Relaxed crystal structures

Hf3In2N2 (C2/m), relaxed in r2SCAN:
{"group": "C2/m", "cell": {"a": 5.558, "b": 3.178, "c": 13.017, "beta": 94.83}, "sites": [["Hf", "2a", 0, 0, 0], ["N", "4i", 0.6864, 0, 0.0979], ["Hf", "4i", 0.3738, 0, 0.2038], ["In", "4i", 0.7452, 0, 0.3952]]}

Hf3In2B4 (C2/m), relaxed in r2SCAN:
{"group": "C2/m", "cell": {"a": 5.515, "b": 3.162, "c": 14.525, "beta": 94.83}, "sites": [["Hf", "2a", 0, 0, 0], ["B", "4i", 0.3599, 0, 0.1204], ["B", "4i", 0.6933, 0, 0.1198], ["Hf", "4i", 0.0524, 0, 0.2367], ["In", "4i", 0.7547, 0, 0.4083]]}

Hf3In2B4 (P-6m2), relaxed in r2SCAN:
{"group": "P-6m2", "cell": {"a": 3.18, "c": 14.638}, "sites": [["Hf", "1a", 0, 0, 0], ["B", "2h", "1/3", "2/3", 0.1183], ["B", "2i", "2/3", "1/3", 0.1189], ["Hf", "2g", 0, 0, 0.233], ["In", "2h", "1/3", "2/3", 0.4032]]}

Hf3Tl2B4 (P-6m2), relaxed in r2SCAN:
{"group": "P-6m2", "cell": {"a": 3.198, "c": 14.723}, "sites": [["Hf", "1a", 0, 0, 0], ["B", "2h", "1/3", "2/3", 0.1174], ["B", "2i", "2/3", "1/3", 0.1178], ["Hf", "2g", 0, 0, 0.2305], ["Tl", "2h", "1/3", "2/3", 0.4017]]}

Hf3Pb2B4 (P-6m2), relaxed in r2SCAN:
{"group": "P-6m2", "cell": {"a": 3.207, "c": 15.573}, "sites": [["Hf", "1a", 0, 0, 0], ["B", "2h", "1/3", "2/3", 0.1109], ["B", "2i", "2/3", "1/3", 0.1112], ["Hf", "2g", 0, 0, 0.2167], ["Pb", "2h", "1/3", "2/3", 0.3873]]}

Hf3InPbB4 (P3m1), relaxed in r2SCAN:
{"group": "P3m1", "cell": {"a": 3.194, "c": 14.874}, "sites": [["Hf", "1a", 0, 0, 0], ["B", "1b", "1/3", "2/3", 0.1165], ["B", "1c", "2/3", "1/3", 0.1174], ["Hf", "1a", 0, 0, 0.2295], ["In", "1b", "1/3", "2/3", 0.3945], ["Pb", "1b", "1/3", "2/3", 0.5988], ["Hf", "1a", 0, 0, 0.7718], ["B", "1b", "1/3", "2/3", 0.8839], ["B", "1c", "2/3", "1/3", 0.8835]]}

Hf3InB4Bi (P3m1), relaxed in r2SCAN:
{"group": "P3m1", "cell": {"a": 3.197, "c": 15.282}, "sites": [["Hf", "1a", 0, 0, 0], ["B", "1b", "1/3", "2/3", 0.1132], ["B", "1c", "2/3", "1/3", 0.1137], ["Hf", "1a", 0, 0, 0.2218], ["In", "1b", "1/3", "2/3", 0.3848], ["Bi", "1b", "1/3", "2/3", 0.6108], ["Hf", "1a", 0, 0, 0.7781], ["B", "1b", "1/3", "2/3", 0.887], ["B", "1c", "2/3", "1/3", 0.8865]]}

Hf3HgB4Bi (P3m1), relaxed in PBEsol:
{"group": "P3m1", "cell": {"a": 3.185, "c": 14.669}, "sites": [["Hf", "1a", 0, 0, 0], ["B", "1b", "1/3", "2/3", 0.1166], ["B", "1c", "2/3", "1/3", 0.1171], ["Hf", "1a", 0, 0, 0.2297], ["Hg", "1b", "1/3", "2/3", 0.3895], ["Bi", "1b", "1/3", "2/3", 0.5978], ["Hf", "1a", 0, 0, 0.7693], ["B", "1b", "1/3", "2/3", 0.8828], ["B", "1c", "2/3", "1/3", 0.8826]]}

Hf3HgB4Bi (P3m1), relaxed in r2SCAN:
{"group": "P3m1", "cell": {"a": 3.203, "c": 14.834}, "sites": [["Hf", "1a", 0, 0, 0], ["B", "1b", "1/3", "2/3", 0.1162], ["B", "1c", "2/3", "1/3", 0.1168], ["Hf", "1a", 0, 0, 0.2289], ["Hg", "1b", "1/3", "2/3", 0.3885], ["Bi", "1b", "1/3", "2/3", 0.5997], ["Hf", "1a", 0, 0, 0.7703], ["B", "1b", "1/3", "2/3", 0.8833], ["B", "1c", "2/3", "1/3", 0.883]]}

Hf3CdB4Bi (P3m1), relaxed in r2SCAN:
{"group": "P3m1", "cell": {"a": 3.196, "c": 14.94}, "sites": [["Hf", "1a", 0, 0, 0], ["B", "1b", "1/3", "2/3", 0.1156], ["B", "1c", "2/3", "1/3", 0.1164], ["Hf", "1a", 0, 0, 0.2283], ["Cd", "1b", "1/3", "2/3", 0.392], ["Bi", "1b", "1/3", "2/3", 0.6024], ["Hf", "1a", 0, 0, 0.7718], ["B", "1b", "1/3", "2/3", 0.8841], ["B", "1c", "2/3", "1/3", 0.8839]]}

Hf3InB5 (P-6m2), relaxed in PBEsol:
{"group": "P-6m2", "cell": {"a": 3.145, "c": 24.876}, "sites": [["B", "1c", "1/3", "2/3", 0], ["B", "1e", "2/3", "1/3", 0], ["Hf", "2g", 0, 0, 0.0688], ["B", "2h", "1/3", "2/3", 0.1381], ["B", "2i", "2/3", "1/3", 0.1382], ["Hf", "2g", 0, 0, 0.2074], ["B", "2h", "1/3", "2/3", 0.2765], ["B", "2i", "2/3", "1/3", 0.2769], ["Hf", "2g", 0, 0, 0.3436], ["In", "2h", "1/3", "2/3", 0.4431]]}

Hf5In2B8 (Immm), relaxed in r2SCAN:
{"group": "Immm", "cell": {"a": 3.425, "b": 3.131, "c": 35.871}, "sites": [["Hf", "2a", 0, 0, 0], ["Hf", "4j", 0.5, 0, 0.4233], ["Hf", "4i", 0, 0, 0.1524], ["B", "4i", 0, 0, 0.4746], ["B", "4j", 0.5, 0, 0.0503], ["B", "4j", 0.5, 0, 0.1022], ["B", "4i", 0, 0, 0.3737], ["In", "4i", 0, 0, 0.2886]]}
